Relaxed structures from a DFT study of atomic H adsorbed on Co/Si-terminated CoSi(100) precovered with 20.5 Co per nm²

They can include metastable forms and reference structures, such as a clean host or a free molecule. Learned potentials proposed many of the starting structures, and made any amorphous part.

A slab (Co72HSi48, net moment 40.9 μB), relaxed in rev-vdW-DF2 with the first 48 atoms held:
121
Lattice="12.4992 0 0 -3.1248 9.3744 0 0 0 25" pbc="T T F"
Co 0 2.219 6
Co 6.25 2.219 6
Co 3.125 5.344 6
Co 9.374 5.344 6
Co 0 8.469 6
Co 6.25 8.469 6
Si 0.983 0 6.055
Si 7.232 0 6.055
Si 4.107 3.125 6.055
Si 10.357 3.125 6.055
Si 0.983 6.25 6.055
Si 7.232 6.25 6.055
Si 4.687 0.58 6.874
Si 10.937 0.58 6.874
Co 2.468 1.562 6.929
Co 8.718 1.562 6.929
Si 1.562 3.704 6.874
Si 7.812 3.704 6.874
Co -0.657 4.687 6.929
Co 5.593 4.687 6.929
Si -1.562 6.829 6.874
Si 4.687 6.829 6.874
Co 2.468 7.812 6.929
Co 8.718 7.812 6.929
Co 4.687 2.468 8.21
Co 10.937 2.468 8.21
Co 1.562 5.593 8.21
Co 7.812 5.593 8.21
Co -1.562 8.718 8.21
Co 4.687 8.718 8.21
Si 0.58 1.562 8.264
Si 6.829 1.562 8.264
Si 3.704 4.687 8.264
Si 9.954 4.687 8.264
Si 0.58 7.812 8.264
Si 6.829 7.812 8.264
Co 5.344 0 9.139
Co 11.594 0 9.139
Si 3.125 0.983 9.084
Si 9.374 0.983 9.084
Co 2.219 3.125 9.139
Co 8.469 3.125 9.139
Si 0 4.107 9.084
Si 6.25 4.107 9.084
Co -0.906 6.25 9.139
Co 5.344 6.25 9.139
Si 3.125 7.232 9.084
Si 9.374 7.232 9.084
Co 0.001 2.215 10.427
Co 6.255 2.215 10.424
Co 3.128 5.34 10.423
Co 9.379 5.34 10.424
Co 0.005 8.465 10.423
Co 6.253 8.466 10.424
Si 0.99 -0.001 10.472
Si 7.24 0 10.475
Si 4.115 3.124 10.473
Si 10.364 3.123 10.478
Si 0.99 6.249 10.473
Si 7.24 6.248 10.472
Si 4.678 0.573 11.296
Si 10.924 0.575 11.3
Co 2.478 1.557 11.347
Co 8.732 1.557 11.349
Si 1.552 3.697 11.296
Si 7.804 3.696 11.299
Co -0.646 4.682 11.348
Co 5.604 4.682 11.345
Si -1.572 6.821 11.296
Si 4.677 6.823 11.295
Co 2.479 7.807 11.346
Co 8.729 7.807 11.343
Co 4.711 2.463 12.608
Co 10.957 2.467 12.624
Co 1.584 5.587 12.606
Co 7.835 5.587 12.604
Co -1.536 8.711 12.603
Co 4.711 8.713 12.61
Si 0.604 1.509 12.707
Si 6.86 1.514 12.705
Si 3.73 4.638 12.703
Si 9.983 4.633 12.712
Si 0.607 7.763 12.707
Si 6.855 7.762 12.704
Co 5.294 0.006 13.505
Co 2.17 3.129 13.503
Co 8.42 3.135 13.512
Co -0.957 6.255 13.506
Co 5.291 6.253 13.5
Co 8.416 9.371 13.499
Si 3.158 1.023 13.562
Si 9.405 1.03 13.584
Si 0.029 4.143 13.565
Si 6.28 4.145 13.563
Si 3.155 7.273 13.564
Si 9.406 7.27 13.553
Co 0.087 2.22 14.805
Co 6.328 2.219 14.806
Co 3.205 5.355 14.81
Co 9.448 5.358 14.807
Co 0.081 8.486 14.813
Co 6.33 8.473 14.809
Co 4.061 3.057 14.997
Co 10.314 3.064 15.048
Co 0.944 6.19 14.986
Co 7.183 6.18 14.987
Co -2.191 9.304 14.987
Co 4.065 9.307 14.995
Co 2.36 1.609 15.63
Co 5.477 4.739 15.632
Co -0.762 4.762 15.627
Co 8.614 7.847 15.626
Co 2.363 7.867 15.637
Co 10.979 0.749 15.724
Co 4.706 0.779 15.713
Co 8.592 1.601 15.668
Co 1.576 3.903 15.701
Co 7.8 3.912 15.701
Co -1.548 7.035 15.706
Co 4.702 7.029 15.707
H 10.132 2.086 16.45

A slab (Co72HSi48, net moment 41 μB), relaxed in rev-vdW-DF2 with the first 48 atoms held:
121
Lattice="12.4992 0 0 -3.1248 9.3744 0 0 0 25" pbc="T T F"
Co 0 2.219 6
Co 6.25 2.219 6
Co 3.125 5.344 6
Co 9.374 5.344 6
Co 0 8.469 6
Co 6.25 8.469 6
Si 0.983 0 6.055
Si 7.232 0 6.055
Si 4.107 3.125 6.055
Si 10.357 3.125 6.055
Si 0.983 6.25 6.055
Si 7.232 6.25 6.055
Si 4.687 0.58 6.874
Si 10.937 0.58 6.874
Co 2.468 1.562 6.929
Co 8.718 1.562 6.929
Si 1.562 3.704 6.874
Si 7.812 3.704 6.874
Co -0.657 4.687 6.929
Co 5.593 4.687 6.929
Si -1.562 6.829 6.874
Si 4.687 6.829 6.874
Co 2.468 7.812 6.929
Co 8.718 7.812 6.929
Co 4.687 2.468 8.21
Co 10.937 2.468 8.21
Co 1.562 5.593 8.21
Co 7.812 5.593 8.21
Co -1.562 8.718 8.21
Co 4.687 8.718 8.21
Si 0.58 1.562 8.264
Si 6.829 1.562 8.264
Si 3.704 4.687 8.264
Si 9.954 4.687 8.264
Si 0.58 7.812 8.264
Si 6.829 7.812 8.264
Co 5.344 0 9.139
Co 11.594 0 9.139
Si 3.125 0.983 9.084
Si 9.374 0.983 9.084
Co 2.219 3.125 9.139
Co 8.469 3.125 9.139
Si 0 4.107 9.084
Si 6.25 4.107 9.084
Co -0.906 6.25 9.139
Co 5.344 6.25 9.139
Si 3.125 7.232 9.084
Si 9.374 7.232 9.084
Co 0.004 2.217 10.424
Co 6.254 2.217 10.424
Co 3.128 5.341 10.426
Co 9.379 5.341 10.427
Co 0.004 8.465 10.425
Co 6.254 8.464 10.424
Si 0.99 -0.001 10.473
Si 4.115 3.126 10.475
Si 10.363 3.127 10.475
Si 0.988 6.249 10.477
Si 7.239 6.248 10.476
Si 4.114 9.373 10.473
Si 4.677 0.574 11.297
Si 10.926 0.572 11.297
Co 2.479 1.558 11.344
Co 8.728 1.556 11.342
Si 1.551 3.7 11.297
Si 7.803 3.7 11.299
Si -1.572 6.822 11.3
Si 4.678 6.822 11.3
Co 2.478 7.807 11.348
Co 8.729 7.808 11.345
Co -0.652 4.682 11.353
Co 5.604 4.683 11.35
Co 4.71 2.466 12.608
Co 10.959 2.463 12.606
Co 1.582 5.592 12.612
Co 7.833 5.591 12.611
Co -1.54 8.717 12.607
Co 4.71 8.715 12.607
Si 0.604 1.514 12.705
Si 6.853 1.516 12.709
Si 3.732 4.64 12.711
Si 9.977 4.641 12.738
Si 0.604 7.766 12.712
Si 6.858 7.761 12.714
Co 5.29 0.008 13.506
Co 11.538 0.006 13.508
Co 2.163 3.131 13.503
Co 8.415 3.119 13.497
Co -0.959 6.255 13.515
Co 5.297 6.258 13.517
Si 3.153 1.03 13.562
Si 9.4 1.022 13.559
Si 0.031 4.146 13.564
Si 6.286 4.155 13.574
Si 3.156 7.276 13.566
Si 9.405 7.277 13.558
Co 0.082 2.23 14.815
Co 6.331 2.239 14.822
Co 3.202 5.358 14.815
Co 9.478 5.401 14.848
Co 0.085 8.5 14.819
Co 6.326 8.487 14.818
Co 4.06 3.051 14.99
Co 10.314 3.058 14.983
Co 0.938 6.191 14.999
Co 7.171 6.192 15.032
Co -2.183 9.311 14.987
Co 4.064 9.312 14.991
Co 2.357 1.615 15.641
Co 8.606 1.617 15.633
Co -0.749 4.733 15.636
Co 5.454 4.731 15.638
Co 2.355 7.871 15.634
Co 8.622 7.879 15.634
Co 4.709 0.788 15.715
Co 10.947 0.785 15.704
Co 1.582 3.903 15.708
Co 7.835 3.897 15.706
Co -1.499 7.043 15.732
Co 4.686 7.038 15.71
H 8.32 5.601 16.147

A slab (Co72HSi48, net moment 41 μB), relaxed in rev-vdW-DF2 with the first 48 atoms held:
121
Lattice="12.4992 0 0 -3.1248 9.3744 0 0 0 25" pbc="T T F"
Co 0 2.219 6
Co 6.25 2.219 6
Co 3.125 5.344 6
Co 9.374 5.344 6
Co 0 8.469 6
Co 6.25 8.469 6
Si 0.983 0 6.055
Si 7.232 0 6.055
Si 4.107 3.125 6.055
Si 10.357 3.125 6.055
Si 0.983 6.25 6.055
Si 7.232 6.25 6.055
Si 4.687 0.58 6.874
Si 10.937 0.58 6.874
Co 2.468 1.562 6.929
Co 8.718 1.562 6.929
Si 1.562 3.704 6.874
Si 7.812 3.704 6.874
Co -0.657 4.687 6.929
Co 5.593 4.687 6.929
Si -1.562 6.829 6.874
Si 4.687 6.829 6.874
Co 2.468 7.812 6.929
Co 8.718 7.812 6.929
Co 4.687 2.468 8.21
Co 10.937 2.468 8.21
Co 1.562 5.593 8.21
Co 7.812 5.593 8.21
Co -1.562 8.718 8.21
Co 4.687 8.718 8.21
Si 0.58 1.562 8.264
Si 6.829 1.562 8.264
Si 3.704 4.687 8.264
Si 9.954 4.687 8.264
Si 0.58 7.812 8.264
Si 6.829 7.812 8.264
Co 5.344 0 9.139
Co 11.594 0 9.139
Si 3.125 0.983 9.084
Si 9.374 0.983 9.084
Co 2.219 3.125 9.139
Co 8.469 3.125 9.139
Si 0 4.107 9.084
Si 6.25 4.107 9.084
Co -0.906 6.25 9.139
Co 5.344 6.25 9.139
Si 3.125 7.232 9.084
Si 9.374 7.232 9.084
Co 0.003 2.216 10.424
Co 6.256 2.216 10.422
Co 3.127 5.34 10.425
Co 9.381 5.341 10.425
Co 0.004 8.464 10.423
Co 6.252 8.464 10.426
Si 4.116 3.123 10.47
Si 10.364 3.125 10.475
Si 0.99 6.249 10.476
Si 7.24 6.25 10.473
Si -2.136 9.373 10.473
Si 4.114 9.372 10.476
Si 4.678 0.571 11.295
Si 10.925 0.572 11.297
Co 2.477 1.557 11.343
Co 8.728 1.555 11.349
Si 1.552 3.699 11.296
Si 7.805 3.696 11.297
Co -0.644 4.684 11.35
Co 5.607 4.683 11.343
Si -1.571 6.822 11.299
Si 4.675 6.822 11.3
Co 2.482 7.805 11.347
Co 8.727 7.807 11.349
Co 4.709 2.464 12.599
Co 10.959 2.462 12.609
Co 1.587 5.591 12.614
Co 7.84 5.587 12.605
Co -1.541 8.713 12.608
Co 4.708 8.712 12.615
Si 0.604 1.513 12.704
Si 6.852 1.51 12.707
Si 3.734 4.637 12.696
Si 9.984 4.639 12.711
Si 0.609 7.766 12.705
Si 6.853 7.759 12.713
Co 5.285 0.003 13.495
Co 11.537 0.002 13.506
Co 2.17 3.129 13.501
Co 8.419 3.129 13.507
Co -0.95 6.26 13.515
Co 5.293 6.252 13.503
Si 3.155 1.02 13.558
Si 9.403 1.017 13.567
Si 0.034 4.15 13.567
Si 6.281 4.149 13.558
Si 3.15 7.275 13.589
Si 9.407 7.273 13.565
Co 0.079 2.227 14.809
Co 6.332 2.236 14.81
Co 3.206 5.32 14.789
Co 9.455 5.36 14.814
Co 0.077 8.476 14.81
Co 6.317 8.468 14.824
Co 4.07 3.042 14.988
Co 10.317 3.063 14.993
Co 0.955 6.195 15.008
Co 7.181 6.18 14.992
Co -2.192 9.305 14.995
Co 4.061 9.326 14.979
Co 2.361 1.606 15.63
Co 8.615 1.619 15.634
Co -0.762 4.748 15.63
Co 5.482 4.734 15.631
Co 8.605 7.858 15.634
Co 4.699 0.77 15.698
Co 10.948 0.775 15.703
Co 1.573 3.898 15.703
Co 7.827 3.906 15.71
Co -1.548 7.034 15.716
Co 4.677 7.005 15.738
Co 2.381 7.864 15.694
H 3.442 7.317 16.828

A slab (Co72HSi48, net moment 41 μB), relaxed in rev-vdW-DF2 with the first 48 atoms held:
121
Lattice="12.4992 0 0 -3.1248 9.3744 0 0 0 25" pbc="T T F"
Co 0 2.219 6
Co 6.25 2.219 6
Co 3.125 5.344 6
Co 9.374 5.344 6
Co 0 8.469 6
Co 6.25 8.469 6
Si 0.983 0 6.055
Si 7.232 0 6.055
Si 4.107 3.125 6.055
Si 10.357 3.125 6.055
Si 0.983 6.25 6.055
Si 7.232 6.25 6.055
Si 4.687 0.58 6.874
Si 10.937 0.58 6.874
Co 2.468 1.562 6.929
Co 8.718 1.562 6.929
Si 1.562 3.704 6.874
Si 7.812 3.704 6.874
Co -0.657 4.687 6.929
Co 5.593 4.687 6.929
Si -1.562 6.829 6.874
Si 4.687 6.829 6.874
Co 2.468 7.812 6.929
Co 8.718 7.812 6.929
Co 4.687 2.468 8.21
Co 10.937 2.468 8.21
Co 1.562 5.593 8.21
Co 7.812 5.593 8.21
Co -1.562 8.718 8.21
Co 4.687 8.718 8.21
Si 0.58 1.562 8.264
Si 6.829 1.562 8.264
Si 3.704 4.687 8.264
Si 9.954 4.687 8.264
Si 0.58 7.812 8.264
Si 6.829 7.812 8.264
Co 5.344 0 9.139
Co 11.594 0 9.139
Si 3.125 0.983 9.084
Si 9.374 0.983 9.084
Co 2.219 3.125 9.139
Co 8.469 3.125 9.139
Si 0 4.107 9.084
Si 6.25 4.107 9.084
Co -0.906 6.25 9.139
Co 5.344 6.25 9.139
Si 3.125 7.232 9.084
Si 9.374 7.232 9.084
Co 0.003 2.216 10.425
Co 6.255 2.216 10.424
Co 3.126 5.34 10.428
Co 9.379 5.34 10.425
Co 0.005 8.465 10.425
Co 6.253 8.465 10.424
Si 0.99 -0.001 10.473
Si 7.239 0 10.474
Si 4.114 3.124 10.473
Si 10.364 3.125 10.476
Si 0.989 6.248 10.479
Si 7.239 6.249 10.474
Si 4.677 0.572 11.297
Si 10.926 0.575 11.296
Co 2.478 1.558 11.344
Co 8.729 1.558 11.348
Si 1.549 3.7 11.302
Si 7.803 3.699 11.298
Co 5.603 4.682 11.348
Si -1.572 6.822 11.3
Si 4.676 6.822 11.298
Co 2.478 7.807 11.349
Co 8.728 7.807 11.346
Co -0.643 4.682 11.35
Co 4.711 2.463 12.605
Co 10.958 2.465 12.612
Co 1.58 5.593 12.626
Co 7.834 5.59 12.61
Co -1.541 8.713 12.606
Co 4.706 8.713 12.608
Si 0.604 1.514 12.707
Si 6.855 1.515 12.709
Si 3.728 4.635 12.71
Si 9.983 4.64 12.708
Si 0.607 7.759 12.714
Si 6.853 7.764 12.706
Co 5.29 0.006 13.509
Co 11.537 0.005 13.503
Co 2.164 3.123 13.502
Co 8.415 3.131 13.507
Co -0.958 6.261 13.515
Co 5.292 6.255 13.506
Si 3.153 1.022 13.556
Si 9.402 1.024 13.567
Si 6.28 4.149 13.564
Si 0.027 4.156 13.586
Si 3.15 7.269 13.567
Si 9.401 7.272 13.566
Co 0.079 2.226 14.813
Co 6.329 2.237 14.817
Co 3.21 5.346 14.808
Co 9.454 5.347 14.811
Co 0.073 8.484 14.81
Co 6.328 8.481 14.813
Co 4.057 3.053 14.99
Co 10.312 3.059 14.998
Co 0.94 6.187 15.049
Co 7.185 6.181 14.999
Co -2.193 9.303 14.99
Co 4.067 9.314 14.988
Co 2.36 1.599 15.628
Co 8.61 1.617 15.639
Co 5.482 4.734 15.632
Co 2.36 7.887 15.629
Co 8.598 7.864 15.635
Co 4.7 0.785 15.709
Co 10.951 0.78 15.709
Co 1.603 3.873 15.729
Co 7.83 3.904 15.714
Co -0.779 4.722 15.67
Co -1.574 7.037 15.705
Co 4.7 7.028 15.704
H 0.755 5.21 16.452

A slab (Co72HSi48, net moment 41 μB), relaxed in rev-vdW-DF2 with the first 48 atoms held:
121
Lattice="12.4992 0 0 -3.1248 9.3744 0 0 0 25" pbc="T T F"
Co 0 2.219 6
Co 6.25 2.219 6
Co 3.125 5.344 6
Co 9.374 5.344 6
Co 0 8.469 6
Co 6.25 8.469 6
Si 0.983 0 6.055
Si 7.232 0 6.055
Si 4.107 3.125 6.055
Si 10.357 3.125 6.055
Si 0.983 6.25 6.055
Si 7.232 6.25 6.055
Si 4.687 0.58 6.874
Si 10.937 0.58 6.874
Co 2.468 1.562 6.929
Co 8.718 1.562 6.929
Si 1.562 3.704 6.874
Si 7.812 3.704 6.874
Co -0.657 4.687 6.929
Co 5.593 4.687 6.929
Si -1.562 6.829 6.874
Si 4.687 6.829 6.874
Co 2.468 7.812 6.929
Co 8.718 7.812 6.929
Co 4.687 2.468 8.21
Co 10.937 2.468 8.21
Co 1.562 5.593 8.21
Co 7.812 5.593 8.21
Co -1.562 8.718 8.21
Co 4.687 8.718 8.21
Si 0.58 1.562 8.264
Si 6.829 1.562 8.264
Si 3.704 4.687 8.264
Si 9.954 4.687 8.264
Si 0.58 7.812 8.264
Si 6.829 7.812 8.264
Co 5.344 0 9.139
Co 11.594 0 9.139
Si 3.125 0.983 9.084
Si 9.374 0.983 9.084
Co 2.219 3.125 9.139
Co 8.469 3.125 9.139
Si 0 4.107 9.084
Si 6.25 4.107 9.084
Co -0.906 6.25 9.139
Co 5.344 6.25 9.139
Si 3.125 7.232 9.084
Si 9.374 7.232 9.084
Co 0.005 2.215 10.423
Co 6.254 2.214 10.423
Co 3.129 5.341 10.423
Co 9.378 5.341 10.423
Co 0.003 8.466 10.425
Co 6.254 8.466 10.426
Si 0.988 -0.001 10.476
Si 4.114 3.123 10.473
Si 10.365 3.124 10.472
Si 0.99 6.251 10.474
Si 7.238 6.252 10.474
Si 4.115 9.373 10.476
Si 4.678 0.572 11.3
Si 10.927 0.572 11.299
Co 2.479 1.557 11.346
Co 8.729 1.558 11.343
Si 1.552 3.698 11.295
Si 7.802 3.696 11.296
Co -0.646 4.683 11.343
Co 5.604 4.681 11.341
Si -1.573 6.824 11.296
Si 4.678 6.824 11.297
Co 2.479 7.808 11.349
Co 8.723 7.807 11.351
Co 4.712 2.464 12.605
Co 10.963 2.465 12.605
Co 1.587 5.589 12.606
Co 7.836 5.586 12.604
Co -1.54 8.715 12.611
Co 4.71 8.714 12.609
Si 0.606 1.515 12.709
Si 6.859 1.51 12.71
Si 3.73 4.639 12.705
Si 9.98 4.638 12.702
Si 0.609 7.764 12.709
Si 6.854 7.765 12.734
Co 5.301 0.007 13.515
Co 11.544 0.003 13.511
Co 2.168 3.132 13.503
Co 8.417 3.13 13.505
Co 5.293 6.242 13.492
Co -0.958 6.254 13.5
Si 3.159 1.025 13.563
Si 9.409 1.026 13.554
Si 6.279 4.145 13.558
Si 0.031 4.153 13.561
Si 3.166 7.277 13.572
Si 9.409 7.269 13.561
Co 0.087 2.248 14.815
Co 6.327 2.233 14.812
Co 3.206 5.359 14.817
Co 9.456 5.353 14.81
Co 0.078 8.482 14.812
Co 6.356 8.526 14.844
Co 4.066 3.061 14.989
Co 10.32 3.059 14.985
Co 0.937 6.174 14.988
Co 7.188 6.184 14.98
Co -2.186 9.316 14.998
Co 4.047 9.317 15.033
Co 2.359 1.619 15.632
Co 8.623 1.631 15.63
Co -0.767 4.741 15.639
Co 5.481 4.741 15.632
Co 2.33 7.854 15.635
Co 8.629 7.854 15.633
Co 4.688 0.787 15.708
Co 11.001 0.792 15.729
Co 1.583 3.911 15.712
Co 7.822 3.909 15.701
Co -1.541 7.027 15.705
Co 4.712 7.021 15.699
H 5.197 8.71 16.147
